Relaxed structures: Mo0.25W0.75Se2 on ZrNI

In the stack, the two sheets are strained by up to about 3% to share a cell.

The stack (I26Mo4N26Se32W12Zr26), relaxed in r2SCAN+rVV10:
126
Lattice="13.3324 0 0 6.6662 11.5462 0 0 0 27.968" pbc="T T F"
I 2.051 0.592 6.983
I 11.794 1.48 6.984
I 8.204 2.369 6.984
I 4.615 3.257 6.984
I 14.358 4.145 6.984
I 10.768 5.033 6.984
I 7.179 5.921 6.984
I 16.922 6.809 6.984
I 13.332 7.698 6.984
I 9.743 8.586 6.984
I 6.153 9.474 6.983
I 15.896 10.362 6.984
I 12.307 11.25 6.984
Zr 0 0 9.192
Zr 9.742 0.888 9.194
Zr 6.153 1.777 9.194
Zr 2.564 2.665 9.194
Zr 12.306 3.553 9.194
Zr 8.717 4.441 9.194
Zr 5.128 5.329 9.194
Zr 14.871 6.218 9.194
Zr 11.282 7.105 9.194
Zr 7.692 7.993 9.194
Zr 17.435 8.881 9.194
Zr 13.844 9.769 9.194
Zr 10.256 10.659 9.194
N 7.692 0.296 9.605
N 4.103 1.185 9.605
N 13.846 2.072 9.605
N 10.255 2.961 9.605
N 6.666 3.849 9.606
N 3.076 4.737 9.605
N 12.82 5.625 9.605
N 9.23 6.514 9.605
N 5.641 7.401 9.605
N 15.383 8.29 9.605
N 11.794 9.177 9.605
N 8.204 10.066 9.604
N 17.948 10.955 9.604
N 0 0 11.349
N 9.743 0.889 11.349
N 6.154 1.778 11.35
N 2.564 2.665 11.35
N 12.306 3.552 11.35
N 8.716 4.441 11.35
N 5.128 5.328 11.35
N 14.871 6.217 11.35
N 11.28 7.105 11.35
N 7.691 7.993 11.349
N 17.436 8.881 11.349
N 13.845 9.77 11.349
N 10.255 10.659 11.349
Zr 7.693 0.296 11.759
Zr 4.102 1.185 11.761
Zr 13.845 2.072 11.761
Zr 10.255 2.961 11.762
Zr 6.666 3.849 11.762
Zr 3.076 4.736 11.76
Zr 12.82 5.625 11.76
Zr 9.229 6.514 11.76
Zr 5.641 7.401 11.762
Zr 15.383 8.29 11.759
Zr 11.793 9.177 11.759
Zr 8.204 10.067 11.76
Zr 17.949 10.954 11.76
I 2.052 0.596 13.975
I 11.796 1.479 13.977
I 8.21 2.37 13.974
I 4.618 3.257 13.977
I 14.354 4.142 13.975
I 10.763 5.035 13.973
I 7.177 5.922 13.979
I 16.92 6.801 13.972
I 13.328 7.696 13.961
I 9.738 8.592 13.97
I 6.153 9.472 13.976
I 15.902 10.357 13.966
I 12.312 11.255 13.964
Se 3.641 2.092 17.649
Se 6.97 2.095 17.646
Se 10.306 2.095 17.648
Se 13.643 2.096 17.641
Se 5.311 4.982 17.64
Se 8.644 4.978 17.642
Se 11.983 4.98 17.647
Se 15.312 4.984 17.647
Se 6.978 7.866 17.646
Se 16.975 7.876 17.648
Se 8.645 10.748 17.644
Se 18.639 10.756 17.644
Se 10.313 7.864 17.651
Se 13.645 7.869 17.663
Se 11.973 10.749 17.656
Se 15.305 10.757 17.655
Mo 0.311 0.17 19.3
W 3.641 0.162 19.304
Mo 6.974 0.171 19.308
W 10.309 0.164 19.303
W 1.97 3.06 19.3
W 5.313 3.062 19.301
W 8.635 3.06 19.301
W 11.982 3.06 19.3
Mo 3.646 5.945 19.303
W 6.977 5.935 19.3
Mo 10.311 5.94 19.303
W 13.645 5.935 19.306
W 5.304 8.835 19.302
W 8.649 8.831 19.302
W 11.969 8.832 19.309
W 15.316 8.836 19.309
Se 3.642 2.095 20.953
Se 6.975 2.098 20.959
Se 10.309 2.095 20.953
Se 13.642 2.096 20.957
Se 5.312 4.98 20.958
Se 8.642 4.979 20.957
Se 11.978 4.977 20.96
Se 15.31 4.979 20.959
Se 6.976 7.867 20.953
Se 10.308 7.867 20.961
Se 13.643 7.866 20.959
Se 16.977 7.87 20.96
Se 8.643 10.752 20.959
Se 11.973 10.753 20.963
Se 15.311 10.755 20.963
Se 18.642 10.754 20.958
